Relaxed structures: Pbcn BiVO4(010) on R-3m Sb2Te2Se(0001)

3 cells of BiVO4(010) on 5 of Sb2Te2Se(0001), with [10-1] along [10-10]; the film is strained by +1.3% and −4.7% in the plane and +1.2% along its normal. The learned potential PET-MAD placed the film on the substrate, for up to three pairs of terminations. DFT then relaxed up to 6 Å on each side of the interface, with the rest of the substrate held and the rest of the film rigid, and the same atoms of each slab alone.

The interface (24 Bi, 96 O, 30 Sb, 15 Se, 30 Te and 24 V atoms), relaxed in r2SCAN+rVV10:
219
Lattice="0 7.273 0 -10.4977 -3.6365 0 0 0 67.2" pbc="T T F"
Te -8.393 -0.001 7.199
Te -4.194 -0.001 7.199
Te -10.493 3.635 7.199
Te -6.294 3.635 7.199
Te -2.095 3.635 7.199
Sb -8.394 -2.423 8.923
Sb -10.494 1.214 8.923
Sb -6.295 1.213 8.923
Sb -2.096 1.214 8.923
Sb -4.195 4.85 8.923
Se -10.492 -1.21 10.719
Se -6.293 -1.21 10.719
Se -8.392 2.427 10.719
Se -4.193 2.427 10.719
Se -2.094 6.063 10.719
Sb -8.398 0 12.513
Sb -4.199 0 12.513
Sb 0 0 12.513
Sb -6.299 3.636 12.513
Sb -2.099 3.637 12.513
Te -8.398 -2.424 14.247
Te -6.299 1.212 14.247
Te -2.099 1.212 14.247
Te -4.199 4.849 14.247
Te 0 4.849 14.247
Te -6.299 -1.212 17.356
Te -8.398 2.424 17.356
Te -4.199 2.424 17.356
Te 0 2.424 17.356
Te -2.099 6.061 17.356
Sb -8.398 0 19.091
Sb -4.199 0 19.091
Sb 0 0 19.091
Sb -6.299 3.636 19.091
Sb -2.099 3.637 19.091
Se -8.398 -2.424 20.872
Se -6.299 1.212 20.872
Se -2.099 1.212 20.872
Se -4.199 4.849 20.872
Se 0 4.849 20.872
Sb -6.299 -1.212 22.653
Sb -8.398 2.424 22.653
Sb -4.199 2.424 22.653
Sb 0 2.424 22.653
Sb -2.099 6.061 22.653
Te -8.398 0 24.388
Te -4.199 0 24.388
Te 0 0 24.388
Te -6.299 3.636 24.388
Te -2.099 3.637 24.388
Te -8.398 -2.424 27.497
Te -6.299 1.212 27.497
Te -2.099 1.212 27.497
Te -4.199 4.849 27.497
Te 0 4.849 27.497
Sb -6.299 -1.212 29.231
Sb -8.398 2.424 29.231
Sb -4.199 2.424 29.231
Sb 0 2.424 29.231
Sb -2.099 6.061 29.231
Se -8.392 -0.023 31.035
Se -4.22 0.004 31.01
Se -10.451 3.62 31.011
Se -6.338 3.603 31.033
Se -2.082 3.658 31.001
Sb -8.401 -2.464 32.844
Sb -6.281 1.175 32.827
Sb -2.105 1.194 32.794
Sb -4.193 4.83 32.812
Sb -0.025 4.81 32.802
Te -8.399 2.386 34.549
Te -4.146 2.4 34.509
Te -2.131 6.063 34.49
Te -6.268 -1.257 34.571
Te -0.039 2.406 34.552
O -8.92 -2.61 37.264
O -8.384 0.049 37.283
O -1.358 0.005 37.313
O -5.457 1.07 37.271
O -4.898 3.717 37.322
O -1.903 4.629 37.303
Bi -4.986 -1.392 38.203
V -8.534 -1.331 38.227
Bi -8.472 2.236 38.205
Bi -1.476 2.241 38.207
V -5.048 2.323 38.255
V -1.526 5.916 38.272
O -6.992 -1.715 39.044
O -10.48 1.914 39.085
O -3.503 1.917 39.052
O -9.959 -1.072 39.27
O -6.46 2.564 39.306
O -2.951 6.185 39.302
O -5.255 0.096 40.036
O -8.226 0.816 39.978
O -1.233 0.83 39.979
O -8.752 3.738 40.036
O -1.754 3.722 40.03
O -4.737 4.474 39.98
V -10.235 -3.105 40.87
V -6.734 0.537 40.874
V -3.236 4.178 40.865
Bi -10.236 0.449 41.043
Bi -3.242 0.455 41.042
Bi -6.744 4.095 41.053
O -9.96 -1.81 41.923
O -7.069 -0.745 41.895
O -6.467 1.831 41.932
O -3.576 2.897 41.883
O -2.959 5.465 41.928
O -0.071 6.526 41.894
O -4.514 0.226 43.286
O -9.018 0.828 43.285
O -2.019 0.828 43.285
O -8.014 3.862 43.286
O -1.015 3.862 43.286
O -5.518 4.465 43.285
Bi -10.266 -3.108 44.161
Bi -6.767 0.529 44.161
Bi -3.268 4.165 44.161
V -10.265 0.528 44.38
V -3.267 0.528 44.38
V -6.766 4.165 44.38
O -7.047 -1.564 45.199
O -9.991 -1.013 45.206
O -2.993 -1.013 45.206
O -3.548 2.072 45.199
O -6.492 2.623 45.206
O -0.049 5.709 45.199
O -5.296 0.256 46.029
O -8.24 0.806 46.024
O -1.241 0.806 46.024
O -8.796 3.893 46.029
O -1.797 3.893 46.029
O -4.74 4.443 46.024
V -5.015 -1.286 46.847
V -8.514 2.35 46.847
V -1.515 2.35 46.847
Bi -8.515 -1.286 47.068
Bi -5.016 2.351 47.068
Bi -1.516 5.987 47.068
O -6.263 -1.589 47.941
O -3.768 -0.986 47.943
O -9.762 2.047 47.941
O -2.764 2.047 47.941
O -7.267 2.651 47.943
O -0.269 2.651 47.943
O -8.801 -2.593 49.315
O -8.223 0.017 49.315
O -1.224 0.017 49.315
O -5.302 1.044 49.315
O -4.724 3.653 49.315
O -1.802 4.68 49.315
Bi -5.016 -1.283 50.177
Bi -8.515 2.353 50.177
Bi -1.516 2.353 50.177
V -8.514 -1.287 50.354
V -5.015 2.35 50.354
V -1.515 5.986 50.354
O -7.05 -1.618 51.247
O -9.98 -0.954 51.245
O -2.982 -0.954 51.245
O -3.55 2.018 51.247
O -6.481 2.683 51.245
O -0.051 5.655 51.247
O -8.229 0.858 52.048
O -1.231 0.858 52.048
O -4.73 4.495 52.048
O -5.303 0.203 52.051
O -8.802 3.84 52.051
O -1.803 3.84 52.051
V -10.267 -3.108 52.945
V -6.768 0.529 52.945
V -3.268 4.165 52.945
Bi -10.266 0.527 53.121
Bi -3.267 0.527 53.121
Bi -6.766 4.164 53.121
O -9.979 -1.802 53.984
O -7.054 -0.776 53.986
O -6.48 1.835 53.984
O -3.555 2.86 53.986
O -2.981 5.471 53.984
O -0.055 6.497 53.986
O -4.528 0.236 55.365
O -9.004 0.823 55.361
O -2.005 0.823 55.361
O -8.027 3.872 55.365
O -1.029 3.872 55.365
O -5.505 4.46 55.361
Bi -10.268 -3.104 56.24
Bi -6.769 0.533 56.24
Bi -3.269 4.169 56.24
V -10.264 0.532 56.433
V -3.266 0.532 56.433
V -6.765 4.169 56.433
O -7.101 -1.552 57.221
O -9.943 -1.022 57.225
O -3.602 2.084 57.221
O -6.443 2.615 57.225
O -0.102 5.721 57.221
O -2.944 6.251 57.225
O -5.29 0.257 58.122
O -8.261 0.809 58.102
O -1.262 0.809 58.102
O -8.789 3.894 58.122
O -1.791 3.894 58.122
O -4.762 4.446 58.102
Bi -8.522 -1.285 59.024
V -5.023 -1.29 59.004
V -8.522 2.347 59.004
V -1.524 2.347 59.004
Bi -5.023 2.352 59.024
Bi -1.524 5.988 59.024
O -6.332 -1.53 59.989
O -3.712 -1.067 59.992
O -9.832 2.106 59.989
O -2.833 2.106 59.989
O -7.211 2.569 59.992
O -0.213 2.569 59.992

The strained slab of Pbcn BiVO4(010) alone (24 Bi, 96 O and 24 V atoms), relaxed in r2SCAN+rVV10:
144
Lattice="0 7.273 0 -10.4977 -3.6365 0 0 0 35.84" pbc="T T F"
O -8.936 -2.61 6.564
O -8.375 0.043 6.612
O -1.377 0.042 6.612
O -5.437 1.027 6.565
O -4.876 3.68 6.612
O -1.937 4.662 6.565
V -8.533 -1.353 7.533
Bi -4.97 -1.441 7.519
Bi -8.47 2.195 7.519
Bi -1.471 2.195 7.519
V -5.034 2.284 7.533
V -1.535 5.92 7.534
O -6.992 -1.756 8.352
O -10.491 1.88 8.352
O -3.493 1.88 8.352
O -9.948 -1.107 8.597
O -6.449 2.529 8.597
O -2.95 6.165 8.597
O -5.255 0.057 9.341
O -8.23 0.812 9.283
O -1.232 0.812 9.283
O -8.754 3.694 9.341
O -1.755 3.694 9.341
O -4.731 4.448 9.283
V -10.231 -3.124 10.174
V -6.731 0.513 10.174
V -3.232 4.149 10.174
Bi -10.241 0.428 10.338
Bi -3.243 0.428 10.338
Bi -6.742 4.065 10.338
O -9.953 -1.835 11.233
O -7.078 -0.765 11.192
O -6.454 1.802 11.233
O -3.579 2.871 11.192
O -2.954 5.438 11.233
O -0.08 6.508 11.192
O -4.517 0.197 12.589
O -9.02 0.799 12.589
O -2.022 0.799 12.589
O -8.016 3.834 12.589
O -1.018 3.834 12.589
O -5.521 4.436 12.589
Bi -10.269 -3.137 13.464
Bi -6.77 0.5 13.464
Bi -3.271 4.136 13.464
V -10.268 0.5 13.683
V -3.27 0.5 13.683
V -6.769 4.136 13.683
O -7.05 -1.593 14.503
O -9.994 -1.042 14.509
O -3.551 2.044 14.503
O -6.495 2.595 14.509
O -0.051 5.68 14.503
O -2.996 6.231 14.509
O -5.299 0.228 15.332
O -8.242 0.777 15.327
O -1.244 0.777 15.327
O -8.798 3.864 15.332
O -1.8 3.864 15.332
O -4.743 4.414 15.327
V -5.018 -1.315 16.151
V -8.517 2.321 16.151
V -1.518 2.321 16.151
Bi -8.518 -1.314 16.372
Bi -5.019 2.322 16.372
Bi -1.519 5.959 16.372
O -6.266 -1.618 17.244
O -3.771 -1.015 17.246
O -9.765 2.018 17.244
O -2.767 2.018 17.244
O -7.27 2.622 17.246
O -0.272 2.622 17.246
O -8.804 -2.622 18.618
O -8.226 -0.012 18.618
O -1.227 -0.012 18.618
O -5.305 1.015 18.618
O -4.726 3.624 18.618
O -1.805 4.652 18.618
Bi -5.019 -1.312 19.48
Bi -8.518 2.324 19.48
Bi -1.519 2.325 19.48
V -8.517 -1.316 19.657
V -5.018 2.321 19.657
V -1.518 5.957 19.657
O -9.983 -0.983 20.548
O -2.985 -0.983 20.548
O -6.484 2.654 20.548
O -7.052 -1.647 20.551
O -3.553 1.99 20.551
O -0.054 5.626 20.551
O -5.306 0.175 21.354
O -8.232 0.83 21.351
O -1.234 0.83 21.351
O -8.805 3.811 21.354
O -1.806 3.811 21.354
O -4.733 4.466 21.351
V -10.27 -3.137 22.249
V -6.771 0.5 22.249
V -3.271 4.136 22.249
Bi -10.268 0.498 22.424
Bi -3.27 0.498 22.424
Bi -6.769 4.135 22.424
O -9.982 -1.831 23.287
O -7.057 -0.805 23.289
O -6.483 1.806 23.287
O -3.558 2.832 23.289
O -2.984 5.443 23.287
O -0.058 6.468 23.289
O -4.531 0.207 24.668
O -9.007 0.794 24.664
O -2.008 0.794 24.664
O -8.03 3.844 24.668
O -1.032 3.844 24.668
O -5.508 4.431 24.664
Bi -10.271 -3.133 25.544
Bi -6.772 0.504 25.544
Bi -3.272 4.14 25.544
V -10.267 0.503 25.736
V -3.269 0.503 25.736
V -6.768 4.14 25.736
O -7.104 -1.581 26.524
O -9.945 -1.051 26.528
O -3.604 2.055 26.524
O -6.446 2.586 26.528
O -0.105 5.692 26.524
O -2.947 6.222 26.528
O -5.293 0.228 27.425
O -8.264 0.781 27.406
O -1.265 0.781 27.406
O -8.792 3.865 27.425
O -1.794 3.865 27.425
O -4.764 4.417 27.406
Bi -8.525 -1.313 28.328
V -5.026 -1.318 28.307
V -8.525 2.318 28.307
Bi -5.026 2.323 28.328
V -1.527 2.318 28.307
Bi -1.527 5.96 28.328
O -6.335 -1.559 29.293
O -3.715 -1.096 29.295
O -9.835 2.078 29.293
O -2.836 2.078 29.293
O -7.214 2.541 29.295
O -0.216 2.541 29.295
